Relaxed structures: amorphous Hf90Ge5Te5 oxide

A learned potential made each cell by melting and quenching, and DFT then relaxed it at 0 K.

A cell of the glass, with its volume free (Ge2Hf30O68Te2), relaxed in r2SCAN+rVV10:
102
Lattice="10.9073 0 0 0 10.9073 0 0 0 10.9073" pbc="T T T"
O 2.235 10.23 0.015
O 5.041 9.152 0.219
Hf 6.245 0.085 0.286
O 8.576 4.843 0.262
O 1.165 4.471 0.366
O 1.043 1.937 0.741
Hf 7.948 2.952 0.748
O 6.172 4.23 0.823
O 3.612 3.389 0.917
Hf 1.794 6.476 0.935
O 8.405 7.322 0.887
Ge 7.189 5.809 1.004
O 4.343 0.484 1.117
O 9.167 1.179 1.114
O 0.79 8.427 1.064
Hf 0.634 0.007 1.246
O 10.684 6.186 1.268
O 6.498 1.716 1.587
O 3.292 7.624 1.836
Hf 3.913 9.457 2
Hf 1.591 3.385 2.097
Hf 4.689 2.27 2.171
Hf 9.946 7.76 2.247
O 9.917 9.801 2.204
O 6.975 10.2 2.164
Ge 8.568 10.899 2.279
O 2.2 10.363 2.545
O 8.352 3.352 2.627
O 2.423 5.267 2.614
Te 4.367 5.616 2.585
O 6.55 6.265 2.629
O 0.181 1.052 3.106
O 2.788 2.149 3.235
O 0.148 3.808 3.302
O 4.739 3.955 3.573
O 5.235 9.221 3.581
Hf 9.698 2.462 3.749
O 8.434 7.664 3.669
O 8.297 0.674 3.913
O 0.097 7.065 3.858
O 5.045 1.369 4.061
O 4.502 6.588 4.247
Hf 1.754 0.416 4.263
Hf 6.537 7.569 4.273
Hf 6.39 10.848 4.384
Te 9.839 6.306 5.124
O 2.547 9.699 5.132
Hf 3.95 2.885 5.212
O 7.117 9.189 5.438
O 9.713 2.654 5.646
O 0.261 10.9 5.645
O 2.409 1.709 5.73
O 3.143 4.602 6.083
O 6.4 6.419 6.055
O 0.213 5.398 6.153
O 9.828 7.867 6.203
Hf 4.291 6.324 6.322
O 6.107 0.431 6.384
O 5.211 2.898 6.648
O 4.665 8.422 6.621
Hf 10.024 9.742 6.833
Hf 2.738 8.982 6.92
O 2.447 6.921 7.008
O 8.264 4.528 7.075
Hf 1.317 1.039 7.325
Hf 6.341 9.564 7.304
O 0.81 2.966 7.547
Hf 9.539 3.119 7.523
Hf 1.615 5.056 7.494
O 3.115 10.87 7.625
O 0.815 9.349 7.825
O 10.28 0.671 7.881
O 8.06 1.788 7.872
Hf 6.924 5.578 7.977
O 8.32 9.762 8.047
Hf 6.091 1.908 8.149
O 4.774 5.947 8.283
O 6.311 8.037 8.66
O 10.796 4.738 8.806
O 6.221 3.916 8.951
O 2.64 4.103 9.022
O 8.419 6.357 8.993
O 5.596 10.774 8.964
O 3.129 8.742 9.122
O 1.882 1.352 9.251
Hf 9.034 0.611 9.529
Hf 3.509 0.197 9.61
O 4.502 2.052 9.595
O 9.965 8.049 9.749
O 9.807 2.534 9.781
Hf 4.611 7.522 9.839
Hf 0.933 3.058 9.863
O 1.22 6.79 9.886
Hf 7.934 8.152 9.939
Hf 0.976 8.848 9.891
Hf 4.413 4.118 10.031
O 7.233 1.567 10.152
Hf 10.099 6.015 10.191
O 10.657 10.518 10.344
O 6.35 6.696 10.627
O 7.942 10.032 10.629
O 3.675 5.992 10.755

A cell of the glass, with its volume free (GeHf30O66Te2), relaxed in r2SCAN+rVV10:
99
Lattice="10.6414 0 0 0 10.6414 0 0 0 10.6414" pbc="T T T"
O 2.839 7.985 0.119
Hf 0.756 8.453 0.132
O 1.762 10.631 0.249
Ge 5.681 1.445 0.264
Hf 3.314 3.884 0.32
O 10.368 6.66 0.334
Hf 3.815 9.747 0.267
O 5.236 4.424 0.518
O 5.724 10.348 0.474
O 3.994 1.873 0.846
Hf 8.915 2.947 0.972
O 6.869 2.16 1.34
O 10.526 1.654 1.73
O 6.055 7.355 1.686
O 2.03 3.257 1.835
Hf 1.031 5.693 1.764
Hf 1.974 1.149 1.982
O 9.93 4.621 1.992
O 3.291 5.321 2.081
O 1.128 7.738 2.204
O 3.073 10.003 2.202
Hf 5.315 5.603 2.298
Te 7.501 8.551 2.371
O 7.041 4.565 2.496
O 8.623 7.122 2.948
O 8.536 2.639 3.202
O 5.603 0.731 3.308
Hf 6.456 2.481 3.346
O 0.969 0.096 3.462
Hf 9.711 0.996 3.471
Hf 8.664 5.178 3.456
O 8.724 9.957 3.454
O 4.885 3.753 3.649
O 1.32 5.159 3.709
Hf 2.851 3.85 3.755
Hf 1.857 8.879 3.764
O 2.735 1.831 3.862
O 6.745 8.576 4.096
O 5.164 6.185 4.221
O 3.861 8.645 4.191
Hf 5.358 10.025 4.689
O 10.517 8.796 5.001
O 9.828 5.045 5.089
O 7.425 5.302 5.118
O 1.909 7.215 5.116
O 10.283 1.397 5.295
Hf 1.578 1.254 5.438
O 6.532 2.654 5.378
Hf 8.58 9.194 5.524
O 7.141 0.002 5.625
O 3.466 4.965 5.643
Hf 4.002 7.121 5.573
O 1.727 3.372 5.68
Hf 5.654 4.587 5.684
Hf 1.044 5.406 5.752
O 2.124 9.92 5.779
O 4.602 0.518 6.243
O 5.104 8.708 6.423
O 7.834 7.604 6.587
Hf 8.668 5.664 6.706
O 10.517 6.707 6.845
Hf 0.776 8.535 6.866
O 5.373 6.209 6.977
Hf 6.302 1.403 7.052
O 2.435 1.556 7.261
O 4.972 3.302 7.27
O 2.856 7.807 7.278
O 9.598 9.543 7.299
Hf 2.989 3.569 7.503
O 10.141 4.264 7.54
Hf 3.594 9.842 7.513
O 8.174 1.479 7.605
O 7.43 4.215 7.577
O 1.883 5.292 7.772
Hf 6.32 8.076 8.008
O 6.706 10.131 8.158
O 1.613 9.828 8.256
O 10.424 1.356 8.552
Hf 9.019 2.96 8.622
O 9.01 6.196 8.81
Hf 8.713 10.48 8.946
O 1.053 7.447 9.006
O 4.534 8.408 9.02
Hf 1.592 1.022 9.105
Hf 6.001 4.296 9.105
O 3.995 4.927 9.066
Hf 0.271 5.434 9.13
Hf 3.08 6.836 9.056
O 3.729 0.248 9.217
O 5.869 2.175 9.295
O 6.436 6.341 9.338
O 2.394 2.914 9.383
O 7.772 8.429 9.565
O 10.281 3.748 10.145
O 8.593 1.506 10.215
O 7.795 4.063 10.159
Te 8.052 6.69 10.344
O 9.942 9.611 10.316
O 1.912 5.408 10.524

A cell of the glass, with its volume free (Ge2Hf30O66Te), relaxed in r2SCAN+rVV10:
99
Lattice="10.9526 0 0 0 10.9526 0 0 0 10.9526" pbc="T T T"
O 1.639 3.143 0.048
Hf 5.254 3.28 0.309
O 9.568 8.283 0.268
Hf 7.187 8.962 0.432
O 3.884 1.593 0.578
O 3.35 7.242 0.567
Hf 7.905 1.386 0.754
O 5.784 5.248 0.814
Te 1.991 1.313 0.854
O 10.616 5.6 1.043
Hf 10.939 3.689 1.152
Hf 10.636 9.865 1.204
O 8.46 10.446 1.178
O 1.312 8.576 1.315
O 7.642 7.299 1.488
Hf 3.549 9.005 1.631
O 5.51 8.965 1.597
O 9.559 2.102 1.701
O 6.273 1.97 1.833
Hf 9.63 6.99 1.967
O 4.211 3.523 2.143
O 2.87 10.894 2.118
O 1.275 2.394 2.336
Hf 6.52 6.038 2.593
O 0.34 0.048 2.79
O 9.767 8.91 2.829
O 1.85 5.124 3.061
O 4.456 6.261 3.105
Ge 3.502 4.738 3.188
O 8.525 5.763 3.189
Hf 10.428 1.747 3.601
Hf 5.446 2.461 3.615
O 10.424 3.869 3.616
O 6.552 4.24 3.558
O 0.052 7.036 3.721
O 3.196 8.94 3.665
Hf 2.152 10.799 4.057
O 8.494 2.376 4.203
O 6.519 7.384 4.224
O 3.798 1.263 4.268
Ge 10.538 8.612 4.419
O 4.112 3.838 4.611
Hf 8.381 4.306 4.61
Hf 4.513 7.738 4.579
Hf 0.517 5.314 4.655
O 6.294 1.119 4.93
O 1.147 1.597 4.881
O 0.804 9.625 5.078
O 9.764 0.59 5.231
O 9.185 8.326 5.431
O 5.408 9.374 5.363
O 1.887 4.43 5.733
Hf 2.78 2.638 5.782
Hf 7.297 8.614 5.759
O 9.773 5.042 5.939
Hf 8.033 1.474 5.998
O 3.746 6.759 5.995
Hf 4.741 0.181 6.072
O 2.777 10.902 6.096
O 7.161 3.63 6.163
O 0.814 6.591 6.433
Hf 0.233 0.764 6.729
O 4.545 2.104 6.665
O 7.558 10.479 6.724
O 6.618 7.378 7.054
O 9.674 2.046 7.348
Hf 2.547 5.898 7.281
O 1.574 2.233 7.376
O 3.613 4.155 7.591
Hf 5.648 3.443 7.673
Hf 10.446 5.819 7.799
O 10.534 10.206 7.756
O 7.115 1.913 7.919
O 9.147 7.347 8.03
O 5.153 10.738 8.072
O 1.131 4.757 8.497
O 8.668 4.909 8.575
O 5.86 5.2 8.726
Hf 7.346 6.594 8.659
Hf 7.165 10.937 8.728
O 3.157 6.982 8.941
Hf 8.787 2.901 9.051
Hf 2.425 3.209 9.073
O 0.444 7.362 9.118
Hf 10.004 8.887 9.103
O 4.893 2.403 9.327
O 2.445 1.184 9.443
O 7.957 9.208 9.376
Hf 4.218 0.389 9.774
O 8.647 0.931 9.814
O 6.242 7.468 10.119
O 3.746 4.407 10.337
Hf 4.576 6.217 10.273
Hf 1.888 8.173 10.29
O 0.49 9.803 10.254
O 10.129 3.275 10.361
O 7.234 3.004 10.548
O 3.319 9.688 10.555
O 6.21 10.923 10.568

A cell of the glass, with its volume free (Ge2Hf30O68Te2), relaxed in r2SCAN+rVV10:
102
Lattice="10.7208 0 0 0 10.7208 0 0 0 10.7208" pbc="T T T"
O 2.583 8.663 0.008
O 9.151 5.505 0.202
Hf 6.878 2.25 0.397
O 5.499 9.381 0.445
O 7.963 8.092 0.495
O 1.92 0.574 0.56
O 0.505 3.157 0.576
O 4.927 1.535 0.704
Hf 7.037 6.236 0.72
O 10.682 7.771 0.764
O 7.346 0.178 1.042
O 8.88 2.156 0.985
O 7.112 4.216 1.093
O 5.106 6.884 1.252
Te 2.004 4.003 1.359
O 9.937 10.443 1.457
Hf 9.407 4.014 1.635
Te 1.897 9.21 1.659
Hf 9.236 8.498 2.013
Hf 5.55 0.011 2.062
O 0.493 5.112 2.172
O 2.409 7.411 2.326
O 3.701 9.582 2.315
O 6.792 1.776 2.711
O 2.185 2.68 2.71
O 7.918 6.898 2.677
Hf 8.789 0.958 2.793
Hf 4.4 7.49 3.078
O 10.181 2.573 3.154
O 8.541 4.483 3.443
O 8.194 9.757 3.393
O 10.629 7.964 3.46
O 4.629 1.092 3.571
Hf 1.252 6.276 3.714
O 5.66 9.188 3.656
Hf 1.162 1.552 4.05
O 1.903 10.301 3.998
O 10.313 0.243 4.104
O 3.175 5.742 4.059
O 5.59 6.218 4.117
Hf 7.575 6.01 4.501
O 8.167 1.802 4.733
Hf 6.146 2.121 4.72
O 3.431 8.277 4.697
Hf 3.88 10.271 4.67
O 0.517 4.834 4.913
Hf 9.445 3.478 5.03
Hf 0.349 9.288 4.989
Hf 7.391 9.545 5.241
O 4.338 3.197 5.374
O 6.57 4.299 5.427
O 1.106 7.338 5.541
O 5.749 0.192 5.556
O 2.698 1.159 5.56
O 0.365 2.414 5.642
Hf 4.473 5.264 5.59
O 9.102 5.591 5.776
O 7.106 7.711 5.855
O 9.344 9.019 5.91
Ge 3.418 2.339 6.605
Hf 2.993 7.802 6.59
Hf 0.14 5.897 6.68
O 2.569 5.774 6.778
O 4.927 6.918 6.781
O 3.836 9.752 6.751
O 6.524 2.059 6.9
O 1.218 9.352 6.945
O 8.987 3.146 7.034
O 7.54 10.361 7.167
O 9.996 0.612 7.299
O 2.176 3.258 7.35
Hf 6.605 4.003 7.647
Hf 5.422 0.067 7.683
Hf 0.296 2.401 7.707
O 4.649 4.458 7.738
O 7.399 5.771 7.689
Ge 6.621 7.328 7.78
Hf 9.689 9.356 7.943
O 4.189 1.688 8.026
Hf 8.218 1.442 8.074
O 10.572 7.31 8.202
O 0.489 4.665 8.255
O 5.74 8.852 8.544
Hf 2.676 4.799 8.615
O 3.073 7.839 8.59
O 8.095 8.23 8.567
Hf 2.1 9.72 8.749
O 1.564 1.12 8.841
O 6.509 0.728 9.324
O 9.826 2.218 9.302
O 7.229 3.099 9.307
O 3.938 10.359 9.339
O 8.89 10.629 9.513
O 0.321 9.68 9.563
O 6.016 6.681 9.662
Hf 7.238 9.585 10.037
Hf 3.362 1.426 10.12
O 3.075 3.408 10.073
Hf 10.717 6.452 10.05
Hf 4.49 8.039 10.141
O 1.863 5.79 10.195
Hf 10.612 0.817 10.537

A cell of the glass, with its volume free (GeHf30O66Te2), relaxed in r2SCAN+rVV10:
99
Lattice="10.6616 0 0 0 10.6616 0 0 0 10.6616" pbc="T T T"
O 8.678 8.07 0.02
Hf 7.416 4.111 0.209
O 1.954 5.131 0.205
Hf 4.015 5.193 0.179
O 3.49 7.261 0.216
O 9.504 0.371 0.443
O 10.078 5.726 0.876
O 0.585 2.922 1.209
Hf 1.327 6.76 1.19
O 1.321 0.056 1.299
O 5.379 6.026 1.508
O 6.642 8.603 1.471
O 6.253 3.115 1.661
O 3.845 9.85 1.655
Hf 8.365 7.242 1.812
O 3.698 4.052 1.919
O 7.876 5.261 1.941
Hf 4.755 8 1.904
O 8.749 2.766 1.977
Hf 10.174 1.128 2.187
O 10.358 7.775 2.359
O 2.593 7.707 2.55
Hf 9.836 4.402 2.612
Hf 2.148 3.121 2.787
O 1.198 5.241 2.8
O 8.522 0.322 2.918
Hf 7.146 1.794 2.978
Hf 5.44 4.545 2.979
Hf 2.248 9.863 3.079
O 2.966 1.311 3.151
O 5.905 0.197 3.373
O 0.182 2.738 3.52
O 8.121 8.137 3.538
O 0.382 10.507 3.612
O 5.219 8.06 3.878
O 4.016 5.725 3.951
O 5.465 2.778 4.131
Hf 9.994 8.805 4.117
O 9.416 5.246 4.312
Hf 2.139 6.372 4.26
O 6.508 5.242 4.531
Hf 4.522 1.028 4.645
O 1.391 8.332 4.558
Hf 6.784 9.31 4.588
O 7.858 2.439 4.72
O 2.53 3.629 4.666
O 3.232 10.079 4.851
O 8.638 9.895 5.318
Hf 5.197 6.537 5.528
Te 9.717 1.823 5.66
O 9.828 7.634 5.729
O 1.07 5.546 5.814
O 5.889 0.057 5.898
O 3.143 7.025 5.941
Hf 6.948 3.783 5.995
O 6.762 7.8 5.957
Ge 2.288 2.738 6.141
Hf 9.689 5.695 6.253
O 0.872 1.821 6.448
O 3.806 1.863 6.378
Hf 2.402 8.994 6.428
O 9.291 3.506 6.465
O 5.098 4.593 6.569
O 7.704 5.412 6.945
O 0.608 9.643 6.875
Hf 9.326 9.273 7.123
O 9.008 0.932 7.247
O 6.292 2.418 7.412
O 4.057 9.653 7.517
O 2.497 3.712 7.58
Hf 2.135 5.823 7.571
O 5.012 7.064 7.569
Hf 5.709 0.327 7.926
O 9.025 7.425 7.99
Hf 6.964 7.061 8.063
O 7.122 9.235 8.121
Hf 4.59 3.416 8.164
O 0.228 5.604 8.228
O 2.295 7.726 8.158
O 3.653 5.272 8.868
O 4.409 1.488 8.998
Hf 4.104 8.228 9.042
O 9.581 9.881 9.026
Hf 9.009 1.282 9.273
O 0.524 1.376 9.45
O 7.133 0.664 9.593
Hf 9.748 6.539 9.647
O 7.886 5.731 9.694
O 2.468 9.928 9.662
O 6.008 7.623 9.779
O 8.813 3.139 9.886
O 5.586 4.069 9.902
O 5.082 9.907 9.948
Te 1.121 3.135 10.039
Hf 0.519 9.948 10.235
Hf 7.134 9.345 10.254
O 0.596 7.885 10.352
Hf 3.568 0.483 10.649
O 2.791 2.471 10.62

A cell of the glass, with its volume free (Ge2Hf30O66Te), relaxed in r2SCAN+rVV10:
99
Lattice="10.5973 0 0 0 10.5973 0 0 0 10.5973" pbc="T T T"
O 8.926 1.958 0.003
O 6.659 0.688 0.066
O 9.378 4.645 0.128
O 9.634 10.036 0.163
O 3.684 7.782 0.444
O 1.468 9.462 0.502
Hf 3.265 4.351 0.737
Hf 5.668 6.823 0.654
O 3.714 2.454 1.013
Hf 10.537 3.255 1.029
O 7.108 3.381 1.027
Te 9.089 6.558 0.979
O 3.963 10.472 1.106
O 1.01 1.497 1.305
O 0.398 7.208 1.351
O 1.44 4.567 1.675
O 7.207 5.947 1.658
Hf 7.812 1.389 1.804
Ge 3.808 8.844 1.935
Hf 10.482 9.264 1.924
O 4.277 5.613 2.076
O 8.632 8.252 2.182
O 5.403 8.086 2.334
Hf 2.683 1.171 2.455
O 9.258 2.858 2.583
O 9.547 5.609 2.642
O 6.619 10.501 2.628
O 9.302 0.245 2.852
Hf 7.597 4.252 2.925
O 2.658 7.752 2.927
O 1.198 10.325 3.105
O 6.772 2.307 3.237
Hf 1.081 6.159 3.168
Hf 7.038 8.652 3.445
O 3.667 10.105 3.435
O 3.937 2.24 3.648
Ge 4.325 5.489 3.817
O 0.228 8.023 3.805
O 1.51 2.125 3.969
Hf 5.464 0.943 4.051
O 5.774 4.508 4.05
O 2.737 4.837 4.213
O 7.438 6.649 4.212
Hf 10.454 1.031 4.353
Hf 2.128 9.03 4.516
O 5.933 9.677 4.87
O 8.113 4.122 4.951
O 0.241 5.734 4.976
Hf 9.291 7.053 5.03
O 4.884 6.623 5.074
O 8.353 8.912 5.099
Hf 2.766 2.925 5.42
O 2.358 7.33 5.637
O 0.853 10.288 5.574
O 6.659 1.459 5.651
O 10.321 2.595 5.811
Hf 6.623 5.417 5.791
O 9.037 0.544 5.937
O 4.123 1.349 5.953
O 3.47 9.478 5.974
Hf 8.401 2.646 6.36
Hf 7.222 10.097 6.352
O 4.275 3.797 6.623
O 10.412 7.825 6.609
O 8.177 6.439 6.703
O 1.571 4.305 6.832
Hf 4.222 7.736 6.763
Hf 1.234 6.3 6.925
O 1.947 1.741 7.004
O 6.811 3.819 7.138
Hf 10.269 9.763 7.112
Hf 5.517 2.203 7.242
O 6.078 8.64 7.211
Hf 3.109 0.1 7.533
O 5.639 6.234 7.54
Hf 0.512 2.926 7.808
O 3.133 6.358 7.809
O 7.422 1.312 7.925
O 9.164 3.484 8.082
O 8.416 9.278 8.05
O 4.943 0.543 8.294
Hf 7.236 7.367 8.336
O 10.088 0.842 8.417
Hf 4.245 4.806 8.414
O 3.583 8.807 8.434
O 1.252 9.689 8.397
O 0.887 6.878 8.866
O 5.366 2.976 9.201
Hf 8.277 0.297 9.494
O 2.777 0.865 9.499
O 2.691 4.23 9.475
O 7.315 5.642 9.454
Hf 7.737 3.769 9.706
Hf 2.137 8.154 9.661
O 0.692 2.691 9.782
Hf 0.834 0.589 10.031
O 6.607 8.112 10.096
Hf 4.676 1.182 10.256
O 4.764 5.366 10.282
